Relaxed structures from a DFT study of these cases:
- bulk polar (Pca21) Hf0.5Zr0.5O2; ordered alloy, stress-free
- bulk rock-salt NbN; stress-free
- a shorted capacitor of polar (Pca21) Hf0.5Zr0.5O2 (001) between NbN(110) electrodes; 8 cation planes thick, ordered alloy, rock-salt NbN strained to fit the film, abrupt single-domain model

They can include metastable forms, forms that only their symmetry keeps from distorting, and reference structures, such as a clean host or a free molecule. Many lattices were held, and may come from another functional. Learned potentials proposed many of the starting structures, and made any amorphous part.

A periodic stack of film and electrode (24 Hf, 36 N, 36 Nb, 96 O and 24 Zr atoms), relaxed in r2SCAN+rVV10 with its third lattice vector free:
216
Lattice="5.2453 0 0 0.0046 15.1053 0 0.8904 5.1154 30.4889" pbc="T T T"
Hf 4.701 0.056 0.042
Zr 2.295 2.446 0.015
O 3.335 5.937 0.222
O 3.287 11.016 0.514
O 0.859 8.935 0.588
O 0.61 1.52 0.656
O 0.569 11.612 0.722
O 3.821 3.596 0.871
O 0.868 6.341 0.906
O 3.692 13.66 1.068
O 3.326 1.113 1.225
O 1.108 3.847 1.24
O 3.342 8.279 1.222
O 1.103 14.064 1.175
Zr 2.455 5.23 2.055
Hf 5.063 7.661 2.166
Zr 2.503 9.951 2.178
Hf 4.912 2.528 2.395
Hf 5.086 12.622 2.406
Zr 2.411 14.98 2.57
O 4.153 6.064 3.038
O 4.135 10.998 3.118
O 1.541 11.619 3.149
O 1.376 1.458 3.216
O 1.463 6.476 3.306
O 3.257 3.711 3.425
O 0.826 8.973 3.419
O 4.04 1.057 3.521
O 0.584 3.724 3.745
O 3.454 8.696 3.662
O 3.496 13.621 3.69
O 0.796 13.963 3.725
Zr 2.118 2.588 4.818
Hf 4.705 5.003 4.791
Hf 4.732 9.93 4.848
Zr 2.109 7.61 4.853
Zr 2.097 12.588 4.939
Hf 4.731 14.999 5.038
O 3.013 6 5.666
O 0.374 6.563 5.741
O 3.037 10.96 5.693
O 0.362 11.577 5.712
O 0.429 1.477 5.814
O 2.991 16.026 5.797
O 3.749 3.605 6.056
O 1.065 8.974 6.113
O 1.112 3.905 6.169
O 3.723 8.627 6.204
O 3.688 13.619 6.244
O 1.069 13.936 6.236
Hf 5.041 2.603 7.401
Zr 2.415 4.956 7.377
Hf 5.063 7.617 7.426
Zr 2.436 9.958 7.432
Hf 5.047 12.627 7.462
Zr 2.397 15.025 7.471
O 4.169 6.005 8.223
O 1.535 11.612 8.24
O 1.498 1.552 8.271
O 1.534 6.614 8.255
O 4.137 11.016 8.309
O 4.137 16.064 8.292
O 3.454 3.607 8.616
O 0.83 3.946 8.69
O 0.826 8.985 8.734
O 3.475 8.638 8.764
O 3.453 13.663 8.776
O 0.807 13.969 8.751
Zr 2.122 2.562 9.943
Hf 4.748 4.96 9.913
Zr 2.1 7.649 9.984
Hf 4.72 9.97 10.021
Zr 2.117 12.613 9.993
Hf 4.719 14.988 9.975
O 3.02 5.987 10.703
O 0.36 16.631 10.726
O 0.376 11.599 10.828
O 0.427 6.542 10.904
O 3.017 10.992 10.866
O 3.056 16.057 10.88
O 3.704 3.607 11.092
O 1.028 3.894 11.211
O 3.713 8.626 11.347
O 1.084 8.988 11.32
O 3.723 13.654 11.343
O 1.083 13.971 11.263
Hf 4.947 2.526 12.421
Zr 2.342 4.993 12.368
Zr 2.419 14.936 12.539
Hf 5.117 7.719 12.568
Hf 5.083 12.626 12.566
Zr 2.482 10.014 12.66
O 1.43 16.622 13.099
O 4.034 6.109 13.293
O 1.561 11.679 13.397
O 3.415 3.66 13.48
O 1.401 6.487 13.504
O 4.236 11 13.45
O 0.809 3.819 13.726
O 3.908 16.209 13.652
O 0.822 14.053 13.787
O 3.574 8.607 13.948
O 0.934 9.006 13.887
O 3.495 13.653 13.932
Hf 4.836 5.043 14.763
Zr 2.242 17.494 14.79
Zr 2.167 7.64 15.158
Zr 2.15 12.647 15.212
Hf 4.734 14.863 15.19
Hf 4.692 9.939 15.298
O 0.634 16.477 15.625
O 3.631 3.754 15.813
O 2.958 10.918 15.8
O 0.765 6.2 16.002
O 3.508 6.254 16.14
O 1.079 3.679 16.263
O 0.93 8.687 16.346
O 0.871 13.786 16.274
O 3.355 16.315 16.342
O 0.51 11.274 16.46
O 3.564 8.696 16.642
O 3.65 13.669 16.579
Hf 4.836 17.697 17.009
Zr 2.306 4.945 17.24
Hf 4.905 7.289 17.53
Zr 2.03 9.995 17.79
Hf 5.212 12.727 17.896
Zr 3.182 15.187 18.213
O 3.682 3.835 18.348
O 1.644 6.543 18.347
O 3.516 11.445 18.344
O 5.165 16.321 18.398
O 5.416 9.003 18.569
O 1.642 13.886 18.568
N 2.698 8.96 19.543
N 0.89 11.422 19.494
N 4.322 13.923 19.517
N 1.026 3.943 19.587
N 4.453 6.526 19.619
N 2.685 16.504 19.831
Nb 2.66 5.221 19.944
Nb 1.046 7.692 20.027
Nb 4.346 10.228 19.965
Nb 2.621 12.582 20.008
Nb 0.792 15.263 20.015
Nb 4.601 17.837 19.991
Nb 5.365 5.185 21.196
Nb 3.556 7.809 21.206
Nb 1.886 10.24 21.206
Nb 5.324 12.805 21.192
Nb 1.769 17.812 21.239
Nb 3.692 15.205 21.251
N 3.57 3.94 21.432
N 1.897 14.023 21.412
N 5.365 8.997 21.454
N 1.866 6.443 21.564
N 3.64 11.501 21.591
N 5.32 16.561 21.621
N 4.44 6.472 22.724
N 0.924 11.504 22.776
N 2.717 16.476 22.782
N 0.932 3.936 22.96
N 2.697 8.996 22.988
N 4.456 13.965 22.998
Nb 4.525 10.183 23.135
Nb 2.621 12.778 23.086
Nb 1.016 15.179 23.064
Nb 2.745 5.19 23.168
Nb 0.909 7.738 23.16
Nb 4.355 17.817 23.174
Nb 5.327 5.334 24.404
Nb 3.623 7.604 24.421
Nb 1.961 17.735 24.446
Nb 1.733 10.312 24.466
Nb 5.429 12.681 24.489
Nb 3.494 15.324 24.477
N 5.366 16.484 24.629
N 1.845 6.477 24.719
N 3.561 11.533 24.66
N 1.83 14.018 24.715
N 5.286 8.95 24.776
N 3.656 19.104 24.769
N 0.944 19.065 25.947
N 2.733 8.954 25.973
N 4.463 14.002 25.997
N 4.464 6.466 26.216
N 1.017 11.508 26.2
N 2.656 16.512 26.186
Nb 4.45 17.804 26.312
Nb 2.69 5.131 26.363
Nb 0.981 7.796 26.392
Nb 4.461 10.21 26.354
Nb 2.7 12.895 26.383
Nb 0.956 15.143 26.386
Nb 5.287 5.022 27.644
Nb 1.943 10.163 27.605
Nb 5.365 12.825 27.637
Nb 3.552 15.176 27.616
Nb 1.762 17.919 27.603
N 1.845 6.466 27.692
Nb 3.641 7.883 27.661
N 3.591 11.586 27.83
N 5.311 16.471 27.855
N 5.387 9.084 28.012
N 3.558 18.957 27.963
N 1.824 14.029 28.156
O 1.17 11.565 29.037
O 2.504 16.443 28.976
O 4.458 6.395 29.193
O 2.563 9.054 29.24
O 4.469 14.014 29.212
O 1.04 18.941 29.223
Hf 6.011 15.396 29.746
Zr 2.997 12.606 29.953
Hf 5.971 9.963 30.286
Zr 3.045 17.767 30.429
